Relaxed point defects in ZrTiS6 (Pm)

Each is one defect in a periodic cell, named by the atoms that it adds and removes. Nearby atoms may have rearranged, and its site needn't be the most stable one. Unless it was free, the lattice is the bulk crystal's, which may come from another functional.

One interstitial Ti atom (S36Ti7Zr6, charge +2), loosely relaxed in r2SCAN+rVV10:
49
Lattice="3.9913 0 8.822 10.1585 0 -0.0653 0 10.5704 0" pbc="T T T"
Zr 5.11 0.017 0.012
Zr 10.162 0.023 -0.033
Zr 5.108 3.509 0.014
Zr 10.161 3.504 -0.033
S 9.089 5.333 1.536
S 9.084 8.765 1.534
S 1.053 1.763 1.625
S 4.105 1.76 1.637
S 6.161 1.763 1.603
S 9.155 1.764 1.595
S 6.216 5.341 1.559
S 6.216 8.757 1.564
S 1.051 5.232 1.706
S 4.101 5.238 1.717
S 1.053 8.862 1.697
S 4.091 8.857 1.703
Ti 2.574 7.05 1.785
S 2.465 7.039 4.385
S 2.457 0.023 4.648
S 10.595 0.017 4.614
S 2.458 3.486 4.648
S 10.596 3.526 4.618
S 5.519 0.008 4.684
S 5.518 3.522 4.683
S 7.537 3.514 4.659
S 7.531 7.035 4.703
S 5.511 7.055 4.741
S 10.617 7.053 4.683
S 7.538 10.561 4.656
Ti 6.542 1.76 6.14
Ti 11.612 1.762 6.077
Ti 6.541 5.243 6.136
Ti 11.644 5.215 6.077
Ti 6.543 8.849 6.136
Ti 11.643 8.877 6.07
S 9.079 5.264 6.944
S 9.08 8.829 6.941
S 3.987 1.76 6.974
S 9.088 1.763 6.956
S 4.005 5.268 6.962
S 4.004 8.825 6.961
S 11.654 7.049 7.763
S 6.546 0.005 7.926
S 11.617 0.003 7.853
S 6.544 3.519 7.926
S 11.618 3.521 7.857
S 6.555 7.047 8.013
Zr 14.104 7.05 8.736
Zr 9.17 7.05 8.759

One interstitial Ti atom (S36Ti7Zr6, charge +4), relaxed in r2SCAN+rVV10:
49
Lattice="3.9913 0 8.822 10.1585 0 -0.0653 0 10.5704 0" pbc="T T T"
Zr 5.04 0.018 0.012
Zr 10.165 0.05 0.042
Zr 5.033 3.48 0.034
Zr 10.177 3.47 0.059
Zr 10.246 7.041 0.131
S 6.134 5.287 1.527
S 6.194 8.791 1.473
S 4.013 1.743 1.645
S 6.069 1.743 1.621
S 4.079 5.293 1.557
S 9.165 5.265 1.638
S 4.143 8.785 1.59
S 1.117 8.882 1.608
S 1.073 1.753 1.69
S 9.169 1.751 1.689
S 1.073 5.219 1.687
S 9.213 8.814 1.68
S 2.691 7.135 3.659
S 5.484 7.085 4.421
S 5.407 0.03 4.64
S 10.428 0.086 4.633
S 5.405 3.492 4.647
S 7.42 3.502 4.577
S 10.43 3.466 4.619
S 7.421 10.56 4.566
S 7.49 7.008 4.719
S 2.289 3.642 4.792
S 11.214 7.058 4.787
S 2.294 10.562 4.75
Ti 3.2 7.012 5.88
Ti 6.462 1.748 6.096
Ti 11.513 1.784 6.084
Ti 6.474 5.216 6.088
Ti 6.477 8.849 6.06
Ti 11.256 9.178 6.315
Ti 11.185 4.933 6.37
S 9.004 1.757 6.935
S 8.944 5.262 6.865
S 8.989 8.802 6.852
S 3.921 1.763 6.996
S 4.1 5.229 6.994
S 4.024 8.852 6.955
S 11.774 7.022 7.78
S 6.504 3.497 7.896
S 6.523 7.052 7.873
S 6.499 10.566 7.878
S 11.594 0.116 8
S 11.588 3.41 8.023
Zr 9.071 7.038 8.781

One interstitial Ti atom (S36Ti7Zr6, charge -2), loosely relaxed in r2SCAN+rVV10:
49
Lattice="3.9913 0 8.822 10.1585 0 -0.0653 0 10.5704 0" pbc="T T T"
Zr 10.105 3.554 0.005
Zr 10.102 10.539 0.009
Zr 5.071 3.586 0.07
Zr 10.013 7.047 0.055
Zr 5.149 7.051 0.113
Zr 5.069 10.513 0.062
S 6.439 5.288 1.487
S 8.746 5.272 1.455
S 6.431 8.813 1.497
S 8.747 8.821 1.454
S 0.997 1.759 1.635
S 6.13 1.757 1.598
S 9.105 1.766 1.613
S 1.072 5.304 1.612
S 1.074 8.788 1.612
S 4.082 1.765 1.665
S 3.919 5.381 1.659
S 3.92 8.721 1.669
Ti 2.337 7.048 2.518
S 10.533 7.049 4.498
S 2.441 0.01 4.597
S 10.58 0.004 4.602
S 2.445 3.492 4.603
S 10.584 3.531 4.598
S 5.504 0.009 4.708
S 7.52 0.011 4.688
S 5.505 3.531 4.708
S 7.522 3.488 4.686
S 5.507 7.046 4.661
S 7.688 7.041 4.707
S 2.981 7.041 4.788
Ti 11.651 5.344 5.954
Ti 11.652 8.745 5.95
Ti 11.595 1.761 6.09
Ti 6.554 5.346 6.11
Ti 6.548 8.747 6.108
Ti 6.516 1.763 6.198
S 3.951 1.758 7.025
S 9.057 1.765 7.024
S 3.981 5.287 7.013
S 9.057 5.293 6.977
S 3.982 8.81 7.012
S 9.055 8.798 6.973
S 11.588 7.049 7.744
S 11.586 3.532 7.788
S 11.583 10.563 7.787
S 6.513 3.542 7.93
S 6.512 7.047 7.906
S 6.511 10.553 7.93

One interstitial Ti atom (S36Ti7Zr6, charge -4), loosely relaxed in r2SCAN+rVV10:
49
Lattice="3.9913 0 8.822 10.1585 0 -0.0653 0 10.5704 0" pbc="T T T"
Zr 10.141 3.586 -0.022
Zr 10.135 10.516 -0.027
Zr 5.139 3.588 0.062
Zr 10.059 7.044 0.058
Zr 5.228 7.054 0.126
Zr 5.134 10.517 0.053
S 6.537 5.278 1.507
S 8.777 5.275 1.461
S 6.531 8.823 1.506
S 8.773 8.821 1.455
S 1.021 1.751 1.604
S 6.18 1.755 1.618
S 9.134 1.769 1.563
S 1.142 5.297 1.583
S 4.022 5.329 1.635
S 1.128 8.793 1.588
S 4.003 8.787 1.615
S 4.132 1.77 1.657
Ti 2.535 7.05 2.269
S 2.422 0 4.592
S 10.562 0.008 4.571
S 2.426 3.512 4.6
S 10.566 3.521 4.571
S 2.815 7.048 4.61
S 5.525 0.003 4.71
S 5.528 3.54 4.71
S 7.543 3.501 4.668
S 7.719 7.037 4.694
S 10.298 7.045 4.689
S 5.516 7.051 4.67
S 7.541 10.567 4.666
Ti 11.592 5.382 5.938
Ti 11.6 8.703 5.93
Ti 11.599 1.754 6.073
Ti 6.577 5.365 6.128
Ti 6.575 8.722 6.125
Ti 6.546 1.757 6.188
S 3.98 1.756 7.005
S 9.084 1.767 7.012
S 3.997 5.306 6.985
S 9.077 5.308 7.006
S 4 8.778 6.986
S 9.077 8.788 7.003
S 11.616 3.541 7.766
S 11.628 7.05 7.754
S 11.613 10.559 7.767
S 6.549 3.537 7.922
S 6.551 7.048 7.931
S 6.55 10.563 7.922

One interstitial Ti atom (S36Ti7Zr6, charge +3, atomic moments summing to 0.8 μB), loosely relaxed in r2SCAN+rVV10:
49
Lattice="3.9913 0 8.822 10.1585 0 -0.0653 0 10.5704 0" pbc="T T T"
Zr 10.16 3.49 -0.056
Zr 0.006 0.036 0.009
Zr 5.103 0.039 -0.01
Zr 5.102 3.488 -0.008
S 1.052 1.763 1.615
S 4.098 1.763 1.632
S 6.155 1.763 1.595
S 9.153 1.761 1.579
S 6.183 5.343 1.561
S 9.139 5.335 1.565
S 6.173 8.759 1.574
S 9.138 8.759 1.563
S 1.04 5.211 1.713
S 4.13 5.221 1.747
S 1.038 8.881 1.714
S 4.119 8.878 1.73
Ti 2.58 7.045 1.865
S 2.473 7.04 4.395
S 10.594 0.011 4.622
S 7.534 3.52 4.643
S 10.596 3.526 4.622
S 7.535 10.562 4.642
S 2.457 0.025 4.652
S 5.516 0.002 4.672
S 2.458 3.489 4.654
S 5.515 3.523 4.671
S 7.529 7.038 4.694
S 5.509 7.052 4.741
S 10.626 7.05 4.709
Ti 6.54 1.761 6.121
Ti 11.611 1.762 6.076
Ti 6.54 5.241 6.127
Ti 11.641 5.2 6.091
Ti 6.542 8.851 6.128
Ti 11.642 8.893 6.084
S 9.088 1.764 6.932
S 9.078 5.261 6.937
S 9.08 8.834 6.934
S 3.984 1.761 6.958
S 3.998 5.268 6.955
S 4 8.824 6.954
S 11.65 7.05 7.798
S 6.544 0.008 7.915
S 11.615 0.005 7.865
S 6.543 3.516 7.915
S 11.614 3.517 7.867
S 6.554 7.046 8.026
Zr 14.118 7.049 8.705
Zr 9.154 7.05 8.724

One interstitial Ti atom (S36Ti7Zr6, charge +1, atomic moments summing to 0.7 μB), loosely relaxed in r2SCAN+rVV10:
49
Lattice="3.9913 0 8.822 10.1585 0 -0.0653 0 10.5704 0" pbc="T T T"
Zr 5.117 0.019 -0.003
Zr 10.156 0.018 -0.049
Zr 5.155 3.544 0.049
Zr 10.127 3.538 -0.003
Zr 5.252 7.004 0.02
Zr 10.053 7.008 -0.007
S 8.773 5.294 1.429
S 6.543 5.3 1.474
S 6.175 1.749 1.611
S 1.036 1.765 1.623
S 4.122 1.768 1.64
S 9.142 1.75 1.594
S 1.105 5.26 1.599
S 4.062 5.274 1.611
S 1.057 8.846 1.639
S 4.104 8.839 1.642
S 6.253 8.803 1.59
S 9.061 8.803 1.567
Ti 2.576 6.979 1.869
S 2.463 7.025 4.428
S 2.454 0.014 4.632
S 10.587 0.009 4.605
S 2.459 3.49 4.631
S 10.595 3.535 4.586
S 5.513 0.01 4.713
S 5.52 3.537 4.689
S 7.538 3.529 4.678
S 7.525 7.037 4.713
S 10.607 7.058 4.686
S 7.532 10.563 4.684
S 5.506 7.059 4.762
Ti 11.608 1.765 6.05
Ti 11.634 5.212 6.069
Ti 11.637 8.88 6.071
Ti 6.54 1.781 6.154
Ti 6.538 5.255 6.166
Ti 6.54 8.836 6.168
S 3.984 1.779 6.983
S 9.085 1.783 6.964
S 3.984 5.277 6.969
S 9.096 5.272 6.95
S 3.992 8.803 6.985
S 9.083 8.806 6.971
S 11.616 0.012 7.839
S 11.618 3.49 7.814
S 11.651 7.067 7.752
S 6.546 0.015 7.933
S 6.548 3.529 7.94
S 6.557 7.05 8.024

One interstitial Ti atom (S36Ti7Zr6, charge -3, atomic moments summing to 0.7 μB), loosely relaxed in r2SCAN+rVV10:
49
Lattice="3.9913 0 8.822 10.1585 0 -0.0653 0 10.5704 0" pbc="T T T"
Zr 10.139 3.573 -0.027
Zr 10.052 7.046 0.049
Zr 10.134 10.526 -0.028
Zr 5.136 3.577 0.062
Zr 5.232 7.053 0.118
Zr 5.132 10.524 0.055
S 8.78 5.274 1.448
S 8.776 8.821 1.444
S 6.534 5.279 1.496
S 6.529 8.821 1.499
S 1.022 1.756 1.603
S 6.179 1.756 1.617
S 9.132 1.769 1.564
S 1.13 5.3 1.591
S 4.022 5.33 1.635
S 1.123 8.791 1.591
S 4.012 8.778 1.628
S 4.13 1.767 1.66
Ti 2.531 7.049 2.267
S 10.564 0.01 4.578
S 2.428 3.513 4.598
S 10.568 3.518 4.574
S 2.816 7.048 4.605
S 2.424 10.569 4.592
S 5.525 0.004 4.715
S 7.541 -0.001 4.67
S 5.528 3.539 4.714
S 7.543 3.501 4.671
S 7.719 7.041 4.705
S 10.313 7.043 4.698
S 5.521 7.05 4.679
Ti 11.595 5.371 5.94
Ti 11.6 8.714 5.933
Ti 11.6 1.757 6.071
Ti 6.579 5.356 6.123
Ti 6.575 8.733 6.123
Ti 6.545 1.76 6.188
S 3.979 1.758 7.001
S 9.082 1.766 7.012
S 3.997 5.306 6.984
S 9.077 5.298 7.006
S 3.998 8.785 6.985
S 9.076 8.796 7.002
S 11.615 3.533 7.768
S 11.628 7.049 7.751
S 11.612 10.565 7.767
S 6.548 3.536 7.924
S 6.553 7.048 7.934
S 6.548 10.564 7.925

One interstitial S atom (S37Ti6Zr6, charge +2), loosely relaxed in r2SCAN+rVV10:
49
Lattice="3.9913 0 8.822 10.1585 0 -0.0653 0 10.5704 0" pbc="T T T"
Zr 5.077 0.051 0.023
Zr 0.041 3.526 0.028
Zr 5.093 3.515 -0.008
Zr 5.07 6.999 0.025
Zr 0.052 0.029 0.088
Zr 0.044 7.031 0.08
S 1.086 1.787 1.634
S 4.074 1.766 1.635
S 6.133 1.767 1.603
S 9.184 1.777 1.591
S 1.085 5.279 1.625
S 4.078 5.271 1.635
S 6.136 5.277 1.59
S 9.184 5.278 1.589
S 4.054 8.809 1.571
S 6.113 8.807 1.553
S 9.171 8.812 1.593
S 1.073 8.812 1.677
S 10.592 0.516 4.457
S 10.584 6.536 4.451
S 5.447 0.043 4.611
S 7.462 0.009 4.566
S 5.505 3.525 4.642
S 7.525 3.516 4.628
S 5.442 7.014 4.605
S 7.458 7.019 4.565
S 2.486 3.512 4.673
S 10.634 3.528 4.684
S 2.378 7.018 4.668
S 2.38 10.568 4.669
S 10.015 8.789 5.181
Ti 6.46 8.804 6.006
Ti 6.515 1.768 6.104
Ti 11.689 1.818 6.141
Ti 11.682 5.219 6.143
Ti 6.511 5.269 6.102
Ti 12.116 8.817 6.475
S 8.8 8.8 6.824
S 9.081 1.744 6.93
S 9.071 5.295 6.936
S 4.174 8.815 6.949
S 4.016 1.743 6.984
S 4.009 5.304 6.985
S 6.547 0 7.87
S 11.611 0.019 7.917
S 6.552 3.523 7.879
S 11.642 3.521 7.921
S 6.54 7.05 7.867
S 11.602 7.031 7.908

One interstitial S atom (S37Ti6Zr6, charge +4), loosely relaxed in r2SCAN+rVV10:
49
Lattice="3.9913 0 8.822 10.1585 0 -0.0653 0 10.5704 0" pbc="T T T"
Zr 5.11 3.569 -0.015
Zr 5.099 7.053 0.045
Zr 10.187 10.54 0.025
Zr 5.04 0.094 0.098
Zr 0.106 7.013 0.097
S 9.161 1.752 1.518
S 9.308 5.132 1.536
S 1.059 1.857 1.588
S 6.124 1.851 1.623
S 4.103 5.315 1.622
S 6.162 5.327 1.591
S 9.222 8.721 1.63
S 1.124 8.845 1.639
S 4.084 8.825 1.648
S 6.141 8.859 1.571
S 4.064 1.86 1.656
S 1.094 5.438 2.179
S 10.755 6.463 3.923
S 10.479 0.196 4.421
S 7.44 0.042 4.57
S 5.43 0.069 4.615
S 10.584 3.322 4.649
S 5.502 3.549 4.631
S 7.521 3.552 4.619
S 5.474 7.057 4.579
S 7.493 7.068 4.587
S 2.327 0.085 4.689
S 2.439 3.508 4.671
S 2.392 6.985 4.778
S 9.97 8.88 5.292
Ti 6.442 8.838 6.019
Ti 6.506 1.798 6.093
Ti 11.613 5.138 6.08
Ti 6.526 5.313 6.059
Ti 11.6 1.767 6.154
Ti 12.092 8.749 6.56
S 3.966 1.618 6.889
S 9.15 5.388 6.876
S 8.739 8.929 6.909
S 9.067 1.77 6.956
S 4.018 5.31 6.954
S 4.154 8.77 6.951
S 6.507 0.037 7.884
S 11.651 3.515 7.897
S 6.563 3.591 7.887
S 6.558 7.042 7.882
S 11.574 10.557 7.937
S 11.646 6.977 7.955
Zr 4.056 3.36 8.617

One interstitial S atom (S37Ti6Zr6, charge -2), loosely relaxed in r2SCAN+rVV10:
49
Lattice="3.9913 0 8.822 10.1585 0 -0.0653 0 10.5704 0" pbc="T T T"
Zr 10.193 3.633 0.045
Zr 5.099 10.511 0.049
Zr 5.097 3.549 0.1
Zr 5.11 6.94 0.122
Zr 10.189 7.027 0.103
S 8.727 8.992 1.275
S 8.884 5.264 1.429
S 1.486 8.979 1.362
S 3.842 5.242 1.506
S 6.378 5.234 1.496
S 1.36 5.278 1.482
S 6.147 1.709 1.634
S 1.083 1.774 1.595
S 9.198 1.765 1.568
S 6.166 8.767 1.643
S 4.095 1.712 1.671
S 4.059 8.762 1.669
S 10.162 8.175 2.449
S 2.331 7.084 4.55
S 5.547 3.514 4.639
S 7.566 3.473 4.618
S 10.609 3.466 4.64
S 7.522 7.005 4.563
S 7.552 10.513 4.63
S 2.469 3.489 4.664
S 5.501 7.027 4.675
S 2.441 10.548 4.686
S 10.576 10.521 4.674
S 5.528 10.566 4.68
S 10.52 6.842 4.924
Ti 11.623 1.743 6.098
Ti 6.568 1.758 6.115
Ti 6.559 5.254 6.109
Ti 11.612 8.742 6.117
Ti 6.544 8.753 6.107
Ti 11.677 5.184 6.156
S 9.084 1.727 6.994
S 4.014 1.811 6.968
S 9.068 5.238 6.972
S 4.013 5.292 6.971
S 3.999 8.759 6.955
S 9.079 8.754 7.003
S 6.556 7.005 7.845
S 6.564 3.489 7.859
S 11.619 3.455 7.867
S 11.656 6.992 7.854
S 6.567 10.541 7.871
S 11.613 10.545 7.855
Zr 4.024 0.041 8.763

One interstitial S atom (S37Ti6Zr6, charge +3, atomic moments summing to 0.7 μB), loosely relaxed in r2SCAN+rVV10:
49
Lattice="3.9913 0 8.822 10.1585 0 -0.0653 0 10.5704 0" pbc="T T T"
Zr 0.06 3.496 0.014
Zr 5.094 3.556 -0.024
Zr 5.072 7.037 0.019
Zr 10.202 10.567 0.039
Zr 5.053 0.081 0.062
Zr 0.053 7.021 0.072
S 9.143 5.256 1.542
S 1.081 1.755 1.646
S 4.069 1.836 1.64
S 6.128 1.822 1.603
S 9.178 1.768 1.592
S 4.037 5.312 1.579
S 6.095 5.318 1.612
S 4.062 8.826 1.604
S 6.121 8.835 1.555
S 9.184 8.777 1.622
S 1.037 5.266 1.694
S 1.089 8.781 1.674
S 10.743 6.368 4.206
S 10.533 0.3 4.468
S 7.436 0.029 4.555
S 5.425 0.07 4.622
S 10.65 3.326 4.631
S 5.514 3.546 4.631
S 7.534 3.535 4.629
S 5.466 7.041 4.591
S 7.485 7.04 4.572
S 2.375 0.086 4.696
S 2.501 3.507 4.68
S 2.402 7.024 4.742
S 10.002 8.898 5.24
Ti 6.453 8.831 6.003
Ti 6.508 1.795 6.106
Ti 11.679 5.159 6.095
Ti 6.523 5.294 6.084
Ti 11.667 1.798 6.185
Ti 12.125 8.796 6.53
S 9.081 1.762 6.942
S 9.119 5.347 6.891
S 8.769 8.898 6.858
S 4.002 1.72 6.992
S 4.012 5.284 6.978
S 4.176 8.801 6.952
S 6.525 0.025 7.88
S 11.596 0.002 7.942
S 6.559 3.546 7.872
S 11.654 3.511 7.921
S 11.61 7.014 7.911
S 6.552 7.062 7.858

Zr in place of one S atom (S35Ti6Zr7, charge +2), loosely relaxed in r2SCAN+rVV10:
48
Lattice="3.9913 0 8.822 10.1585 0 -0.0653 0 10.5704 0" pbc="T T T"
Zr 5.132 7.053 0.041
S 1.099 1.766 1.548
S 9.182 1.768 1.507
S 9.192 5.294 1.528
S 9.19 8.813 1.536
S 6.172 5.225 1.586
S 1.09 5.298 1.57
S 4.115 5.266 1.618
S 1.086 8.823 1.574
S 4.11 8.827 1.637
S 6.165 8.875 1.603
S 4.797 1.776 1.692
Zr 4.031 1.647 4.147
S 2.4 3.679 4.498
S 5.612 3.7 4.532
S 7.62 3.465 4.617
S 10.552 3.468 4.622
S 7.579 7.001 4.576
S 10.586 7.009 4.585
S 5.586 10.44 4.613
S 2.444 10.458 4.604
S 7.855 0.011 4.678
S 10.342 0.017 4.659
S 2.442 7.088 4.672
S 5.564 7.082 4.665
Ti 11.524 1.709 6.047
Ti 6.688 1.707 6.085
Ti 6.593 5.343 6.128
Ti 11.609 5.338 6.09
Ti 6.646 8.79 6.076
Ti 11.557 8.797 6.051
S 4.022 1.773 6.837
S 4.017 5.286 6.922
S 9.097 5.34 6.914
S 4.01 8.819 6.918
S 9.099 8.752 6.941
S 9.109 1.767 6.97
S 11.618 0.02 7.85
S 6.58 3.516 7.841
S 11.632 3.5 7.822
S 11.633 7.06 7.847
S 6.588 7.061 7.884
S 6.581 10.561 7.865
Zr 9.101 3.597 8.749
Zr 4.038 3.546 8.814
Zr 4.035 7.06 8.807
Zr 9.093 10.512 8.772
Zr 4.031 10.556 8.813

Zr in place of one S atom (S35Ti6Zr7, charge +4), relaxed in r2SCAN+rVV10:
48
Lattice="3.9913 0 8.822 10.1585 0 -0.0653 0 10.5704 0" pbc="T T T"
Zr 5.1 7.03 0.049
Zr 5.098 10.567 0.027
Zr 5.102 3.535 0.051
S 9.085 1.755 1.541
S 1.167 5.3 1.536
S 4.043 1.753 1.599
S 6.1 1.761 1.638
S 6.159 5.285 1.623
S 9.269 5.291 1.559
S 4.049 8.807 1.605
S 6.106 8.805 1.63
S 9.094 8.829 1.58
S 1.04 1.704 1.706
S 4.103 5.279 1.683
S 1.048 8.905 1.711
Zr 9.992 0.029 3.202
S 5.723 0 4.526
S 10.566 3.435 4.64
S 5.558 3.532 4.645
S 7.574 3.534 4.586
S 5.562 7.044 4.642
S 7.578 7.027 4.587
S 10.577 7.082 4.65
S 7.754 0 4.692
S 2.426 3.506 4.707
S 2.438 7.044 4.71
S 11.834 10.567 4.721
Ti 6.619 1.818 6.09
Ti 6.597 5.283 6.077
Ti 11.568 5.278 6.072
Ti 6.624 8.746 6.092
Ti 11.582 1.955 6.284
Ti 11.597 8.601 6.283
S 4.007 1.789 6.908
S 9.137 1.763 6.943
S 4.023 5.29 6.909
S 9.099 5.279 6.949
S 3.996 8.787 6.907
S 9.139 8.797 6.941
S 6.569 0 7.83
S 6.576 3.519 7.875
S 11.658 3.624 7.95
S 6.571 7.053 7.875
S 11.629 10.563 7.879
S 11.652 6.929 7.955
Zr 4.015 0.004 8.674
Zr 4.081 3.59 8.763
Zr 4.07 6.992 8.766

Zr in place of one S atom (S35Ti6Zr7, charge +6), loosely relaxed in r2SCAN+rVV10:
48
Lattice="3.9913 0 8.822 10.1585 0 -0.0653 0 10.5704 0" pbc="T T T"
Zr 5.041 3.626 0.141
Zr 0.195 6.967 0.11
Zr 5.09 7.024 0.099
Zr 5.045 0.235 0.265
S 9.085 1.694 1.317
S 1.258 8.878 1.503
S 1.19 5.068 1.596
S 9.296 5.228 1.587
S 3.801 1.929 1.694
S 6.129 5.371 1.716
S 4.15 8.834 1.725
S 4.073 5.368 1.784
S 9.406 8.804 1.844
S 6.177 8.882 1.937
S 5.846 1.934 1.967
S 2.523 9.957 4.234
S 10.616 6.868 4.411
S 2.5 6.745 4.482
S 7.645 3.618 4.626
S 5.701 0.03 4.735
S 7.739 0.067 4.689
S 2.505 3.436 4.679
S 10.636 3.464 4.656
S 5.627 3.632 4.693
S 7.655 7.134 4.685
S 5.631 7.21 4.772
S 11.029 0.179 5.016
Ti 11.635 8.566 5.705
Ti 11.611 5.229 5.991
Ti 6.69 1.874 6.09
Ti 6.639 5.348 6.135
Ti 6.762 8.892 6.152
Ti 11.761 2.127 6.377
S 4.083 1.781 6.867
S 4.058 5.419 6.901
S 9.104 5.342 6.986
S 9.204 1.829 7.074
S 3.583 8.905 7.15
S 9.569 9 7.21
S 6.688 0.064 7.918
S 6.591 3.555 7.909
S 11.674 6.723 7.936
S 6.629 7.154 7.922
S 11.631 3.766 7.996
S 11.838 0.887 8.664
Zr 4.081 3.64 8.662
Zr 4.281 0.075 8.761
Zr 11.689 8.943 8.753

Zr in place of one S atom (S35Ti6Zr7, charge -2), loosely relaxed in r2SCAN+rVV10:
48
Lattice="3.9913 0 8.822 10.1585 0 -0.0653 0 10.5704 0" pbc="T T T"
Zr 5.074 3.452 -0.001
Zr 5.067 7.119 0.01
Zr 7.703 10.555 -0.016
Zr 0.057 3.457 0.052
Zr 0.045 7.128 0.056
Zr 4.749 10.566 0.273
Zr 0.455 0.006 0.354
S 6.288 1.646 1.383
S 9.077 1.65 1.423
S 6.275 8.916 1.402
S 9.071 8.926 1.438
S 1.523 1.914 1.612
S 3.679 1.89 1.574
S 1.094 5.29 1.58
S 4.064 5.28 1.565
S 6.11 5.28 1.552
S 9.207 5.285 1.563
S 1.511 8.662 1.611
S 3.67 8.678 1.577
S 7.51 0.002 4.535
S 10.562 0.017 4.586
S 2.444 3.544 4.645
S 5.487 3.519 4.625
S 7.513 3.5 4.59
S 10.574 3.564 4.609
S 2.444 7.011 4.648
S 7.516 7.047 4.577
S 10.573 7.028 4.598
S 5.491 7.082 4.627
S 2.434 10.564 4.616
S 5.489 10.564 4.606
Ti 11.597 1.762 5.988
Ti 11.589 8.815 5.98
Ti 6.523 1.737 6.062
Ti 6.52 5.289 6.065
Ti 11.603 5.289 6.073
Ti 6.552 8.831 6.064
S 9.072 5.286 6.95
S 9.164 1.647 6.99
S 3.98 5.289 6.994
S 9.148 8.908 6.982
S 3.888 1.635 7.056
S 3.852 8.95 7.069
S 6.559 0 7.744
S 6.541 3.521 7.797
S 11.623 3.483 7.84
S 6.534 7.049 7.8
S 11.611 7.1 7.844

Zr in place of one S atom (S35Ti6Zr7, charge +3, atomic moments summing to 0.6 μB), loosely relaxed in r2SCAN+rVV10:
48
Lattice="3.9913 0 8.822 10.1585 0 -0.0653 0 10.5704 0" pbc="T T T"
Zr 5.099 3.533 0.034
Zr 5.097 7.032 0.033
Zr 5.102 10.566 0.006
S 1.157 5.295 1.523
S 9.269 5.291 1.547
S 4.032 1.749 1.574
S 6.088 1.759 1.633
S 9.084 1.824 1.554
S 6.158 5.283 1.611
S 4.036 8.814 1.58
S 6.093 8.803 1.628
S 9.089 8.764 1.57
S 1.018 1.771 1.748
S 4.102 5.28 1.668
S 1.023 8.82 1.747
Zr 9.965 0.019 3.169
S 5.692 0.001 4.543
S 5.557 3.531 4.65
S 7.574 3.53 4.592
S 7.575 7.032 4.593
S 7.724 0.001 4.682
S 2.453 3.502 4.71
S 10.594 3.464 4.658
S 2.459 7.047 4.708
S 5.558 7.044 4.65
S 10.598 7.079 4.667
S 11.871 10.56 4.71
Ti 6.602 1.809 6.095
Ti 6.59 5.284 6.082
Ti 11.603 5.279 6.074
Ti 6.605 8.755 6.098
Ti 11.628 1.932 6.27
Ti 11.64 8.622 6.267
S 4.003 1.755 6.911
S 9.143 1.763 6.937
S 4.023 5.291 6.902
S 9.101 5.281 6.946
S 4 8.822 6.909
S 9.145 8.798 6.934
S 6.562 0.001 7.849
S 6.575 3.517 7.871
S 11.652 3.616 7.938
S 11.648 6.945 7.943
S 6.571 7.054 7.872
S 11.645 10.563 7.898
Zr 4.073 3.571 8.742
Zr 4.064 7.011 8.747
Zr 4.014 0.005 8.792

Zr in place of one S atom (S35Ti6Zr7, charge +1, atomic moments summing to 0.7 μB), loosely relaxed in r2SCAN+rVV10:
48
Lattice="3.9913 0 8.822 10.1585 0 -0.0653 0 10.5704 0" pbc="T T T"
Zr 5.134 7.05 0.05
S 1.094 1.766 1.549
S 9.178 1.77 1.5
S 9.192 5.292 1.518
S 9.199 8.815 1.534
S 6.169 5.212 1.595
S 1.089 5.289 1.559
S 4.112 5.26 1.626
S 1.094 8.821 1.56
S 4.119 8.828 1.646
S 6.174 8.877 1.604
S 4.79 1.77 1.673
Zr 4.037 1.696 4.15
S 7.702 3.513 4.611
S 10.481 3.512 4.611
S 2.414 3.619 4.587
S 5.614 3.637 4.608
S 7.579 7.031 4.573
S 10.575 7.035 4.589
S 2.469 10.482 4.631
S 5.571 10.465 4.646
S 2.43 7.063 4.662
S 5.566 7.058 4.673
S 7.925 10.563 4.68
S 10.257 10.567 4.663
Ti 6.727 1.7 6.026
Ti 11.489 1.701 5.981
Ti 11.554 8.824 6.038
Ti 6.612 5.326 6.121
Ti 11.591 5.319 6.085
Ti 6.641 8.814 6.076
S 4.013 1.768 6.847
S 4.015 5.288 6.921
S 9.093 5.345 6.928
S 4.01 8.821 6.923
S 9.113 1.763 6.966
S 9.095 8.741 6.953
S 11.612 0.026 7.841
S 6.585 3.51 7.836
S 11.622 3.494 7.817
S 11.631 7.062 7.839
S 6.592 0.004 7.863
S 6.589 7.063 7.879
Zr 9.098 3.592 8.745
Zr 4.035 3.538 8.799
Zr 4.035 7.06 8.8
Zr 9.098 10.514 8.768
Zr 4.032 10.562 8.802

Zr in place of one S atom (S35Ti6Zr7, charge +5, atomic moments summing to 0.7 μB), loosely relaxed in r2SCAN+rVV10:
48
Lattice="3.9913 0 8.822 10.1585 0 -0.0653 0 10.5704 0" pbc="T T T"
Zr 7.715 8.942 -0.038
Zr 5.043 3.626 0.131
Zr 0.208 6.984 0.132
Zr 5.097 7.038 0.099
Zr 5.046 0.207 0.243
S 9.074 1.688 1.295
S 1.302 8.861 1.526
S 1.189 5.053 1.608
S 9.297 5.233 1.595
S 3.811 1.921 1.678
S 6.13 5.363 1.711
S 4.098 8.844 1.678
S 4.073 5.369 1.774
S 9.396 8.818 1.849
S 5.857 1.917 1.936
S 6.17 8.858 1.912
S 2.476 10.033 4.26
S 2.489 6.795 4.494
S 10.613 6.92 4.478
S 10.657 3.486 4.646
S 7.647 3.608 4.63
S 5.682 0.023 4.733
S 7.72 0.058 4.68
S 2.526 3.463 4.663
S 5.628 3.625 4.689
S 7.64 7.132 4.669
S 5.617 7.195 4.772
S 10.946 0.211 5.042
Ti 11.669 8.613 5.787
Ti 11.626 5.245 5.996
Ti 6.686 1.859 6.089
Ti 6.64 5.345 6.135
Ti 6.744 8.885 6.154
Ti 11.791 2.106 6.336
S 4.102 1.772 6.886
S 4.062 5.419 6.915
S 9.105 5.342 6.984
S 9.193 1.833 7.076
S 3.647 8.87 7.143
S 9.539 8.973 7.195
S 6.688 0.061 7.91
S 6.587 3.553 7.907
S 11.685 6.726 7.946
S 6.634 7.142 7.916
S 11.63 3.747 7.97
S 11.855 0.87 8.619
Zr 4.074 3.64 8.667
Zr 4.292 0.03 8.787
